Relaxed structures: C2/m Sc2Si2O7(110) on P-4m2 InGaAs2(100) [zincblende (110)]

4 cells of Sc2Si2O7(110) on 4 of InGaAs2(100), with [1-1-2] along [011]; the film is strained by +3.7% and −5.0% in the plane and +1.1% along its normal. The learned potential PET-MAD placed the film on the substrate, for up to three pairs of terminations. DFT then relaxed up to 6 Å on each side of the interface, with the rest of the substrate held and the rest of the film rigid, and the same atoms of each slab alone.

The interface (48 As, 24 Ga, 24 In, 112 O, 32 Sc and 32 Si atoms), relaxed in r2SCAN+rVV10:
272
Lattice="4.1287 5.929 0 -12.3861 5.929 0 0 0 60.48" pbc="T T F"
As -0.004 1.472 7.884
As -8.261 7.401 7.884
As -4.133 7.401 7.884
As -0.004 7.401 7.884
Ga -2.068 2.571 8.653
Ga -10.325 8.5 8.653
Ga -6.197 8.5 8.653
Ga -2.068 8.5 8.653
In 0.001 0.029 10.119
In -8.256 5.958 10.119
In -4.128 5.958 10.119
In 0.001 5.958 10.119
As -6.194 4.345 10.313
As -2.065 4.346 10.313
As 2.063 4.345 10.313
As -6.194 10.274 10.313
As 0.002 1.565 12.289
As -8.255 7.494 12.289
As -4.127 7.494 12.289
As 0.002 7.494 12.289
Ga -2.063 2.944 12.355
Ga -10.32 8.873 12.355
Ga -6.191 8.873 12.355
Ga -2.063 8.873 12.355
In 0 0 14.391
As -6.193 4.327 14.391
As -2.064 4.327 14.391
As 2.064 4.327 14.391
In -8.257 5.929 14.391
In -4.129 5.929 14.391
In 0 5.929 14.391
As -6.193 10.256 14.391
As 0 1.602 16.455
Ga -6.193 2.964 16.455
Ga -2.064 2.965 16.455
Ga 2.064 2.965 16.455
As -8.257 7.531 16.455
As -4.129 7.531 16.455
As 0 7.531 16.455
Ga -6.193 8.893 16.455
In 0 0 18.519
As -6.193 4.327 18.519
As -2.064 4.327 18.519
As 2.064 4.327 18.519
In -8.257 5.929 18.519
In -4.129 5.929 18.519
In 0 5.929 18.519
As -6.193 10.256 18.519
As 0 1.602 20.584
Ga -6.193 2.964 20.584
Ga -2.064 2.965 20.584
Ga 2.064 2.965 20.584
As -8.257 7.531 20.584
As -4.129 7.531 20.584
As 0 7.531 20.584
Ga -6.193 8.893 20.584
In 0 0 22.648
As -6.193 4.327 22.648
As -2.064 4.327 22.648
As 2.064 4.327 22.648
In -8.257 5.929 22.648
In -4.129 5.929 22.648
In 0 5.929 22.648
As -6.193 10.256 22.648
As 0 1.602 24.712
Ga -6.193 2.964 24.712
Ga -2.064 2.965 24.712
Ga 2.064 2.965 24.712
As -8.257 7.531 24.712
As -4.129 7.531 24.712
As 0 7.531 24.712
Ga -6.193 8.893 24.712
As -6.167 10.293 26.749
As -6.234 4.272 26.771
As 2.122 4.344 26.76
As -2.089 4.36 26.751
In -4.194 5.916 26.775
In 0.028 5.915 26.792
In -12.348 5.978 26.79
In -8.231 5.977 26.814
As 0.019 1.817 28.776
Ga -2.13 3.037 28.825
Ga -2.112 8.746 28.761
Ga -10.207 8.944 28.834
As -4.229 7.452 28.895
As 0.012 7.493 28.88
As -8.146 7.579 28.926
Ga -6.136 9.024 28.852
In -8.121 11.781 30.452
In -8.019 5.562 30.594
In -4.384 5.503 30.665
In 0.028 5.753 30.849
As -6.253 3.755 30.95
As -2.125 4.295 30.91
As 2.183 4.338 30.892
As -6.146 10.29 30.953
O -4.7 5.693 32.905
O -10.903 7.529 32.929
O -7.399 6.115 33.021
O 0.495 6.101 33.023
O -5.606 8.732 33.327
O -1.058 2.493 33.425
O -2.082 6.958 33.446
Sc -2.648 3.583 33.54
O -8.212 9.893 33.55
Sc 2.359 4.861 33.602
Sc -9.216 6.713 33.635
Sc -4.051 7.576 33.732
Si -6.079 5.585 33.824
Si 0.443 2.276 33.951
Si -0.574 6.889 33.978
Si -6.678 9.679 34.062
O -3.99 2.385 34.41
O -10.065 5.162 34.505
O 1.133 3.634 34.583
O -6.411 4.189 34.604
O -5.5 6.542 35.013
O 0.374 1.378 35.307
O -2.502 4.247 35.411
O 2.504 5.553 35.511
O -0.586 6.206 35.491
O -8.76 7.156 35.514
O -3.773 8.327 35.594
O -6.843 9.141 35.617
Si -6.932 3.615 36.063
Si -0.67 0.662 36.322
Si -1.628 5.253 36.338
Si -7.88 8.178 36.417
Sc -3.701 2.485 36.599
Sc -9.889 5.407 36.632
Sc 1.453 3.989 36.684
Sc -4.794 6.979 36.81
O -5.692 2.986 36.946
O -7.821 4.726 36.891
O -1.663 1.768 37.006
O -2.701 6.202 37.113
O -8.975 9.167 37.113
O -0.562 4.413 37.252
O -11.944 5.846 37.259
O -6.817 7.436 37.414
O 0.978 2.57 38.227
O -3.1 3.739 38.162
O 2.086 5.244 38.19
O -9.294 6.688 38.178
O -0.038 7.048 38.224
O -6.21 9.995 38.221
O -5.223 5.522 38.254
O -4.042 8.222 38.259
Sc -1.097 2.963 38.658
Sc -7.29 5.927 38.658
Sc -2.129 7.41 38.658
Sc -8.322 10.374 38.658
Si -3.992 4.795 39.039
Si 1.169 6.278 39.039
Si -10.184 7.76 39.039
Si -5.024 9.242 39.039
O -2.015 1.43 39.796
O -8.209 4.395 39.796
O -3.048 5.877 39.796
O -9.241 8.841 39.796
O -4.66 3.97 40.241
O 0.501 5.452 40.241
O -10.853 6.934 40.241
O -5.692 8.417 40.241
O -1.121 3.543 40.673
O -7.314 6.507 40.673
O -2.153 7.99 40.673
O -8.346 10.954 40.673
Si -5.339 3.14 41.434
Si -0.179 4.622 41.434
Si -11.532 6.104 41.434
Si -6.372 7.586 41.434
Sc -2.038 2.006 41.813
Sc -8.231 4.971 41.813
Sc -3.071 6.453 41.813
Sc -9.264 9.418 41.813
O -0.06 1.246 42.258
O -4.111 2.427 42.259
O 1.05 3.909 42.259
O -6.253 4.21 42.258
O -10.304 5.391 42.259
O -1.092 5.692 42.258
O -5.143 6.873 42.259
O -7.285 8.657 42.258
O -1.418 3.272 43.357
O -3.56 5.051 43.358
O -7.611 6.237 43.357
O 1.601 6.534 43.358
O -2.45 7.719 43.357
O -9.753 8.016 43.358
O -4.592 9.498 43.358
O -8.643 10.684 43.357
Sc 0.566 2.509 43.803
Sc -5.628 5.473 43.803
Sc -0.467 6.955 43.803
Sc -6.66 9.92 43.803
Si -2.329 4.341 44.184
Si 2.831 5.824 44.184
Si -8.523 7.306 44.184
Si -3.362 8.788 44.184
O -0.353 0.976 44.94
O -6.546 3.941 44.94
O -1.386 5.423 44.94
O -7.579 8.387 44.94
O -2.998 3.516 45.386
O 2.163 4.998 45.386
O -9.191 6.481 45.386
O -4.03 7.963 45.386
O 0.541 3.089 45.817
O -5.652 6.053 45.817
O -0.491 7.536 45.817
O -6.684 10.5 45.817
Si -3.677 2.686 46.579
Si 1.484 4.168 46.579
Si -9.87 5.65 46.579
Si -4.71 7.132 46.579
Sc -0.376 1.552 46.958
Sc -6.569 4.517 46.958
Sc -1.408 5.999 46.958
Sc -7.601 8.964 46.958
O -2.449 1.973 47.403
O -4.591 3.756 47.402
O -8.642 4.937 47.403
O 0.57 5.238 47.402
O -3.481 6.419 47.403
O -10.784 6.72 47.402
O -5.623 8.203 47.402
O -9.674 9.384 47.403
O -1.907 4.576 48.402
O 3.254 6.058 48.402
O -8.1 7.54 48.402
O -2.939 9.023 48.402
O 0.212 2.768 48.555
O -5.981 5.732 48.555
O -0.82 7.215 48.555
O -7.013 10.179 48.555
Sc -3.943 4.992 48.936
Sc 1.217 6.474 48.936
Sc -10.137 7.956 48.936
Sc -4.976 9.438 48.936
Si -0.753 3.846 49.307
Si -6.947 6.81 49.307
Si -1.786 8.292 49.307
Si -7.979 11.257 49.307
O -4.912 3.419 50.037
O 0.249 4.901 50.037
O -11.105 6.383 50.037
O -5.944 7.866 50.037
O -1.619 3.168 50.474
O -7.812 6.133 50.474
O -2.651 7.615 50.474
O -8.844 10.579 50.474
O -3.7 5.369 51
O 1.461 6.851 51
O -9.893 8.334 51
O -4.732 9.816 51
Si -1.914 2.196 51.753
Si -8.108 5.16 51.753
Si -2.947 6.642 51.753
Si -9.14 9.607 51.753
Sc -4.755 3.969 51.948
Sc 0.406 5.451 51.948
Sc -10.948 6.934 51.948
Sc -5.787 8.416 51.948
O -0.468 1.736 52.352
O -6.661 4.7 52.352
O -1.5 6.183 52.352
O -7.693 9.147 52.352
O -3.124 2.899 52.595
O 2.036 4.382 52.595
O -9.318 5.864 52.595
O -4.157 7.346 52.595

The strained slab of C2/m Sc2Si2O7(110) alone (112 O, 32 Sc and 32 Si atoms), relaxed in r2SCAN+rVV10:
176
Lattice="4.1287 5.929 0 -12.3861 5.929 0 0 0 33.6" pbc="T T F"
O 1.626 2.354 7.032
O -4.567 5.319 7.032
O -1.141 3.089 7.127
O -7.334 6.054 7.127
O 0.703 5.827 7.226
O -5.49 8.791 7.226
O -1.986 6.719 7.416
O -8.179 9.685 7.417
Sc -2.902 3.921 7.572
Sc -9.096 6.885 7.572
Sc 2.17 4.504 7.706
Sc -4.024 7.468 7.706
Si 0.186 2.5 7.843
Si -6.007 5.465 7.843
Si -0.437 6.733 7.949
Si -6.63 9.697 7.949
O -3.924 2.316 8.283
O -10.117 5.28 8.284
O -0.134 1.132 8.652
O -6.327 4.096 8.652
O 0.756 3.569 8.953
O -5.437 6.534 8.953
O -2.537 4.25 9.465
O 2.456 5.305 9.538
O -8.73 7.214 9.465
O -3.738 8.269 9.538
O -6.776 9.215 9.55
O -0.581 6.251 9.55
Si -0.73 0.59 10.074
Si -6.923 3.555 10.074
Si -1.626 5.269 10.362
Si -7.82 8.233 10.362
Sc -3.685 2.441 10.54
Sc -9.878 5.405 10.54
O -1.629 1.736 10.843
Sc 1.416 3.996 10.782
O -7.822 4.7 10.843
Sc -4.777 6.96 10.782
O -5.697 2.942 10.977
O -11.889 5.906 10.977
O -2.726 6.203 11.111
O -8.919 9.168 11.111
O -0.593 4.472 11.342
O -6.786 7.436 11.342
O -3.104 3.719 12.13
O -9.297 6.684 12.13
O 0.97 2.555 12.224
O 2.152 5.264 12.21
O -5.223 5.52 12.224
O -0.011 7.048 12.184
O -4.041 8.229 12.21
O -6.204 10.013 12.184
Sc -1.083 2.968 12.622
Sc -7.277 5.932 12.622
Sc -2.116 7.414 12.622
Sc -8.309 10.379 12.622
Si -3.978 4.8 13.003
Si 1.182 6.283 13.003
Si -10.171 7.765 13.003
Si -5.011 9.247 13.003
O -2.002 1.435 13.76
O -8.195 4.399 13.76
O -3.035 5.882 13.76
O -9.228 8.846 13.76
O -4.647 3.975 14.205
O 0.514 5.457 14.205
O -10.84 6.939 14.205
O -5.679 8.422 14.205
O -1.108 3.548 14.637
O -7.301 6.512 14.637
O -2.14 7.994 14.637
O -8.333 10.959 14.637
Si -5.326 3.144 15.398
Si -0.166 4.627 15.398
Si -11.519 6.109 15.398
Si -6.359 7.591 15.398
Sc -2.025 2.011 15.777
Sc -8.218 4.976 15.777
Sc -3.058 6.458 15.777
Sc -9.251 9.423 15.777
O -0.047 1.25 16.222
O -4.098 2.432 16.223
O 1.063 3.914 16.223
O -6.24 4.215 16.222
O -10.291 5.396 16.223
O -1.079 5.697 16.222
O -5.13 6.878 16.223
O -7.272 8.662 16.222
O -1.405 3.277 17.321
O -3.547 5.056 17.323
O -7.598 6.242 17.321
O 1.614 6.539 17.323
O -2.437 7.724 17.321
O -9.74 8.021 17.323
O -4.579 9.503 17.323
O -8.63 10.688 17.321
Sc 0.579 2.514 17.767
Sc -5.614 5.478 17.767
Sc -0.454 6.96 17.767
Sc -6.647 9.925 17.767
Si -2.317 4.346 18.147
Si 2.844 5.829 18.147
Si -8.509 7.311 18.147
Si -3.349 8.793 18.147
O -0.34 0.981 18.904
O -6.533 3.946 18.904
O -1.373 5.428 18.904
O -7.566 8.392 18.904
O -2.985 3.521 19.35
O 2.176 5.003 19.35
O -9.178 6.485 19.35
O -4.017 7.968 19.35
O 0.554 3.094 19.781
O -5.639 6.058 19.781
O -0.478 7.54 19.781
O -6.671 10.505 19.781
Si -3.664 2.691 20.543
Si 1.497 4.173 20.543
Si -9.857 5.655 20.543
Si -4.697 7.137 20.543
Sc -0.363 1.557 20.922
Sc -6.556 4.522 20.922
Sc -1.395 6.004 20.922
Sc -7.588 8.968 20.922
O -2.436 1.977 21.367
O -4.578 3.761 21.366
O -8.629 4.942 21.367
O 0.583 5.243 21.366
O -3.468 6.424 21.367
O -10.771 6.725 21.366
O -5.61 8.208 21.366
O -9.661 9.389 21.367
O -1.894 4.581 22.366
O 3.267 6.063 22.366
O -8.087 7.545 22.366
O -2.926 9.027 22.366
O 0.225 2.773 22.519
O -5.968 5.737 22.519
O -0.807 7.22 22.519
O -7 10.184 22.519
Sc -3.931 4.997 22.9
Sc 1.23 6.479 22.9
Sc -10.124 7.961 22.9
Sc -4.963 9.443 22.9
Si -0.74 3.85 23.271
Si -6.934 6.815 23.271
Si -1.773 8.297 23.271
Si -7.966 11.262 23.271
O -4.899 3.424 24.001
O 0.262 4.906 24.001
O -11.092 6.388 24.001
O -5.931 7.871 24.001
O -1.606 3.173 24.438
O -7.799 6.137 24.438
O -2.638 7.62 24.438
O -8.831 10.584 24.438
O -3.687 5.374 24.964
O 1.474 6.856 24.964
O -9.88 8.338 24.964
O -4.719 9.821 24.964
Si -1.901 2.2 25.717
Si -8.095 5.165 25.717
Si -2.934 6.647 25.717
Si -9.127 9.612 25.717
Sc -4.742 3.974 25.912
Sc 0.419 5.456 25.912
Sc -10.935 6.939 25.912
Sc -5.774 8.421 25.912
O -0.455 1.741 26.316
O -6.648 4.705 26.316
O -1.487 6.187 26.316
O -7.68 9.152 26.316
O -3.111 2.904 26.559
O 2.049 4.386 26.559
O -9.305 5.869 26.559
O -4.144 7.351 26.559

The interface (48 As, 24 Ga, 24 In, 112 O, 32 Sc and 32 Si atoms), relaxed in r2SCAN+rVV10:
272
Lattice="4.1287 5.929 0 -12.3861 5.929 0 0 0 57.6" pbc="T T F"
As -6.199 4.101 6.503
As -2.07 4.101 6.503
As 2.059 4.101 6.503
As -6.199 10.031 6.503
In -8.263 5.509 7.141
In -4.135 5.509 7.141
In -0.006 5.509 7.141
In -8.263 11.438 7.141
As 0 1.605 8.749
Ga -6.192 2.978 8.703
Ga -2.063 2.978 8.703
Ga 2.066 2.978 8.703
As -8.257 7.534 8.749
As -4.128 7.534 8.749
As 0 7.534 8.749
Ga -6.192 8.907 8.703
As -6.192 4.307 10.818
As -2.064 4.307 10.818
As 2.065 4.307 10.818
In -8.256 5.923 10.841
In -4.128 5.923 10.841
In 0.001 5.923 10.841
As -6.192 10.236 10.818
In -8.256 11.852 10.841
As 0 1.602 12.89
Ga -6.193 2.964 12.89
Ga -2.064 2.965 12.89
Ga 2.064 2.965 12.89
As -8.257 7.531 12.89
As -4.129 7.531 12.89
As 0 7.531 12.89
Ga -6.193 8.893 12.89
In 0 0 14.955
As -6.193 4.327 14.955
As -2.064 4.327 14.955
As 2.064 4.327 14.955
In -8.257 5.929 14.955
In -4.129 5.929 14.955
In 0 5.929 14.955
As -6.193 10.256 14.955
As 0 1.602 17.019
Ga -6.193 2.964 17.019
Ga -2.064 2.965 17.019
Ga 2.064 2.965 17.019
As -8.257 7.531 17.019
As -4.129 7.531 17.019
As 0 7.531 17.019
Ga -6.193 8.893 17.019
In 0 0 19.083
As -6.193 4.327 19.083
As -2.064 4.327 19.083
As 2.064 4.327 19.083
In -8.257 5.929 19.083
In -4.129 5.929 19.083
In 0 5.929 19.083
As -6.193 10.256 19.083
As 0 1.602 21.148
Ga -6.193 2.964 21.148
Ga -2.064 2.965 21.148
Ga 2.064 2.965 21.148
As -8.257 7.531 21.148
As -4.129 7.531 21.148
As 0 7.531 21.148
Ga -6.193 8.893 21.148
In 0 0 23.212
As -6.193 4.327 23.212
As -2.064 4.327 23.212
As 2.064 4.327 23.212
In -8.257 5.929 23.212
In -4.129 5.929 23.212
In 0 5.929 23.212
As -6.193 10.256 23.212
Ga -2.029 2.934 25.216
Ga -6.158 2.951 25.208
As -0.012 1.513 25.316
Ga 2.014 2.949 25.292
As -4.095 7.535 25.287
As 0.03 7.513 25.307
As -8.275 7.55 25.301
Ga -6.173 8.9 25.31
As -6.202 4.549 27.101
As -1.934 4.385 27.225
As 2.003 4.191 27.439
In -4.016 5.922 27.351
In -8.327 6.03 27.435
As -6.149 10.222 27.421
In -8.29 11.687 27.359
In 0.119 5.991 27.465
Ga -1.948 8.748 28.704
Ga -1.952 2.563 28.801
As -3.917 7.511 29.43
Ga -10.53 8.473 29.366
Ga -6.038 8.748 29.449
As 0.023 7.665 29.52
As -0.169 1.152 29.564
As -8.249 7.522 29.573
O 1.712 3.02 31.263
O -5.575 9.297 31.284
O -4.305 4.846 31.461
O -0.909 3.4 31.642
O 0.879 6.033 31.746
O -6.895 5.516 31.916
O -8.04 10.252 31.869
Sc -8.489 6.558 32.097
O -1.749 7.085 32.053
Sc -3.486 8.001 32.096
Sc -2.712 3.904 32.164
Sc 2.429 4.89 32.168
Si 0.434 2.848 32.319
Si -6.555 10.019 32.382
Si -5.386 5.445 32.469
Si -0.202 6.901 32.549
O -9.867 5.41 32.939
O -3.635 2.387 33.042
O 0.194 1.443 33.124
O -4.795 6.861 33.072
O 1.124 3.779 33.467
O -6.569 9.161 33.786
O -5.444 4.595 33.858
O -8.464 7.287 33.971
O -3.342 8.746 33.985
O -2.3 4.347 34.065
O 2.735 5.611 34.063
O -0.345 6.272 34.059
Si -0.392 0.86 34.553
Si -6.515 3.838 34.821
Si -7.543 8.346 34.805
Si -1.38 5.376 34.919
Sc -3.357 2.656 35.136
Sc -9.56 5.669 35.112
Sc -4.416 7.151 35.176
Sc 1.749 4.227 35.285
O -1.278 1.97 35.389
O -11.558 6.129 35.449
O -7.519 4.926 35.515
O -2.45 6.403 35.601
O -8.557 9.361 35.576
O -6.437 7.568 35.728
O -5.416 3.073 35.757
O -0.29 4.656 35.903
O 1.315 2.754 36.734
O -2.759 3.92 36.687
O -4.879 5.732 36.721
O -8.948 6.9 36.671
O 0.32 7.22 36.705
O -3.779 8.401 36.679
O -5.894 10.198 36.701
O 2.49 5.454 36.752
Sc -0.761 3.159 37.151
Sc -6.954 6.123 37.151
Sc -1.793 7.606 37.151
Sc -7.986 10.57 37.151
Si -3.656 4.992 37.532
Si 1.505 6.474 37.532
Si -9.849 7.956 37.532
Si -4.688 9.438 37.532
O -1.68 1.626 38.289
O -7.873 4.591 38.289
O -2.712 6.073 38.289
O -8.905 9.038 38.289
O -4.324 4.166 38.734
O 0.836 5.648 38.734
O -10.518 7.131 38.734
O -5.357 8.613 38.734
O -0.785 3.739 39.166
O -6.978 6.704 39.166
O -1.817 8.186 39.166
O -8.01 11.15 39.166
Si -5.004 3.336 39.928
Si 0.157 4.818 39.928
Si -11.197 6.3 39.928
Si -6.036 7.782 39.928
Sc -1.703 2.203 40.307
Sc -7.896 5.167 40.307
Sc -2.735 6.649 40.307
Sc -8.928 9.614 40.307
O 0.276 1.442 40.751
O -3.775 2.623 40.752
O 1.386 4.105 40.752
O -5.917 4.406 40.751
O -9.968 5.587 40.752
O -0.757 5.888 40.751
O -4.807 7.069 40.752
O -6.95 8.853 40.751
O -1.082 3.468 41.85
O -7.276 6.433 41.85
O -2.115 7.915 41.85
O -8.308 10.88 41.85
O -3.224 5.247 41.852
O 1.937 6.73 41.852
O -9.417 8.212 41.852
O -4.256 9.694 41.852
Sc 0.901 2.705 42.296
Sc -5.292 5.669 42.296
Sc -0.131 7.152 42.296
Sc -6.324 10.116 42.296
Si -1.994 4.538 42.677
Si 3.167 6.02 42.677
Si -8.187 7.502 42.677
Si -3.026 8.984 42.677
O -0.018 1.172 43.433
O -6.211 4.137 43.433
O -1.05 5.619 43.433
O -7.243 8.584 43.433
O -2.662 3.712 43.879
O 2.498 5.194 43.879
O -8.855 6.677 43.879
O -3.695 8.159 43.879
O 0.877 3.285 44.31
O -5.316 6.249 44.31
O -0.155 7.732 44.31
O -6.348 10.696 44.31
Si -3.342 2.882 45.072
Si 1.819 4.364 45.072
Si -9.535 5.846 45.072
Si -4.374 7.329 45.072
Sc -0.041 1.748 45.451
Sc -6.234 4.713 45.451
Sc -1.073 6.195 45.451
Sc -7.266 9.16 45.451
O -2.113 2.169 45.897
O -4.255 3.952 45.896
O -8.306 5.133 45.897
O 0.905 5.434 45.896
O -3.145 6.615 45.897
O -10.448 6.917 45.896
O -5.288 8.399 45.896
O -9.338 9.58 45.897
O -0.539 0.325 46.896
O -6.732 3.29 46.896
O -1.571 4.772 46.896
O -7.764 7.736 46.896
O 0.548 2.964 47.049
O -5.645 5.929 47.049
O -0.484 7.411 47.049
O -6.677 10.375 47.049
Sc -3.608 5.188 47.429
Sc 1.553 6.67 47.429
Sc -9.801 8.152 47.429
Sc -4.64 9.635 47.429
Si -0.418 4.042 47.8
Si -6.611 7.006 47.8
Si -1.45 8.488 47.8
Si -7.643 11.453 47.8
O -4.576 3.615 48.53
O 0.585 5.097 48.53
O -10.769 6.58 48.53
O -5.608 8.062 48.53
O -1.283 3.364 48.967
O -7.476 6.329 48.967
O -2.315 7.811 48.967
O -8.508 10.775 48.967
O -2.332 1.118 49.493
O -8.525 4.083 49.493
O -3.364 5.565 49.493
O -9.557 8.53 49.493
Si -1.579 2.392 50.246
Si -7.772 5.356 50.246
Si -2.611 6.838 50.246
Si -8.804 9.803 50.246
Sc -4.419 4.165 50.441
Sc 0.742 5.648 50.441
Sc -10.612 7.13 50.441
Sc -5.451 8.612 50.441
O -0.132 1.932 50.845
O -6.325 4.896 50.845
O -1.164 6.379 50.845
O -7.357 9.343 50.845
O -2.789 3.095 51.088
O 2.372 4.578 51.088
O -8.982 6.06 51.088
O -3.821 7.542 51.088
